Relaxed structures: Fm-3m Al(111) on Im-3m Fe(110)

5 cells of Al(111) on 6 of Fe(110), with [1-21] along [1-1-1]; the film is strained by +1.5% and −0.5% in the plane and −0.2% along its normal. The learned potential PET-MAD placed the film on the substrate, for up to three pairs of terminations. DFT then relaxed up to 6 Å on each side of the interface, with the rest of the substrate held and the rest of the film rigid, and the same atoms of each slab alone.

The interface (Al30Fe36), relaxed in r2SCAN+rVV10:
66
Lattice="4.9449 0 0 -2.4725 6.9932 0 0 0 38.4" pbc="T T F"
Fe 0.824 1.165 7.333
Fe 3.297 1.165 7.333
Fe 0 3.497 7.333
Fe 2.473 3.497 7.333
Fe -0.824 5.828 7.333
Fe 1.648 5.828 7.333
Fe 0 0 9.352
Fe 2.472 0 9.352
Fe -0.824 2.331 9.352
Fe 1.648 2.331 9.352
Fe -1.648 4.662 9.352
Fe 0.824 4.662 9.352
Fe 0.824 1.165 11.371
Fe 3.297 1.165 11.371
Fe 0 3.497 11.371
Fe 2.473 3.497 11.371
Fe -0.824 5.828 11.371
Fe 1.648 5.828 11.371
Fe 1.643 2.334 13.379
Fe 4.118 2.331 13.375
Fe 0.819 4.666 13.387
Fe 3.295 4.664 13.385
Fe -0.006 6.989 13.38
Fe 2.471 6.988 13.384
Fe 0.821 1.164 15.385
Fe 3.286 1.156 15.369
Fe -0.015 3.502 15.394
Fe 2.463 3.503 15.387
Fe -0.829 5.828 15.421
Fe 1.641 5.824 15.409
Fe 4.062 2.196 17.357
Fe 1.583 2.449 17.399
Fe -2.34 6.944 17.427
Fe 2.542 0.091 17.462
Fe 3.243 4.57 17.459
Fe 0.717 4.726 17.463
Al -0.594 3.122 19.538
Al -0.783 5.784 19.47
Al 4.033 0.208 19.598
Al 1.626 1.437 19.574
Al 1.848 4.283 19.602
Al 0.845 0.144 21.842
Al 3.343 1.586 21.835
Al 0.862 5.743 21.829
Al 0.898 2.95 21.851
Al 3.366 4.365 21.854
Al 2.526 0.153 24.183
Al 0.053 1.552 24.183
Al 2.525 2.95 24.183
Al 0.053 4.349 24.183
Al 2.525 5.748 24.183
Al 4.174 0.153 26.475
Al 1.701 1.552 26.475
Al -0.771 2.95 26.475
Al 1.701 4.349 26.475
Al -0.771 5.748 26.475
Al 0.869 0.149 28.764
Al 3.341 1.547 28.764
Al 0.869 2.946 28.764
Al 3.341 4.345 28.764
Al 0.869 5.743 28.764
Al 2.51 0.143 31.076
Al 0.038 1.541 31.076
Al 2.51 2.94 31.076
Al 0.038 4.339 31.076
Al 2.51 5.737 31.076

The strained slab of Fm-3m Al(111) alone (Al30), relaxed in r2SCAN+rVV10:
30
Lattice="4.9449 0 0 -2.4725 6.9932 0 0 0 25.6" pbc="T T F"
Al 4.138 0.157 7.008
Al 1.665 1.555 7.008
Al -0.807 2.954 7.008
Al 1.665 4.353 7.008
Al -0.807 5.751 7.008
Al 0.839 0.164 9.307
Al 3.311 1.563 9.307
Al 0.839 2.962 9.307
Al 3.311 4.36 9.307
Al 0.839 5.759 9.307
Al 2.495 0.149 11.654
Al 0.022 1.548 11.654
Al 2.495 2.946 11.654
Al 0.022 4.345 11.654
Al 2.495 5.744 11.654
Al 4.143 0.149 13.946
Al 1.671 1.548 13.946
Al -0.802 2.946 13.946
Al 1.671 4.345 13.946
Al -0.802 5.744 13.946
Al 0.838 0.145 16.235
Al 3.311 1.543 16.235
Al 0.838 2.942 16.235
Al 3.311 4.34 16.235
Al 0.838 5.739 16.235
Al 2.479 0.139 18.547
Al 0.007 1.537 18.547
Al 2.479 2.936 18.547
Al 0.007 4.335 18.547
Al 2.479 5.733 18.547
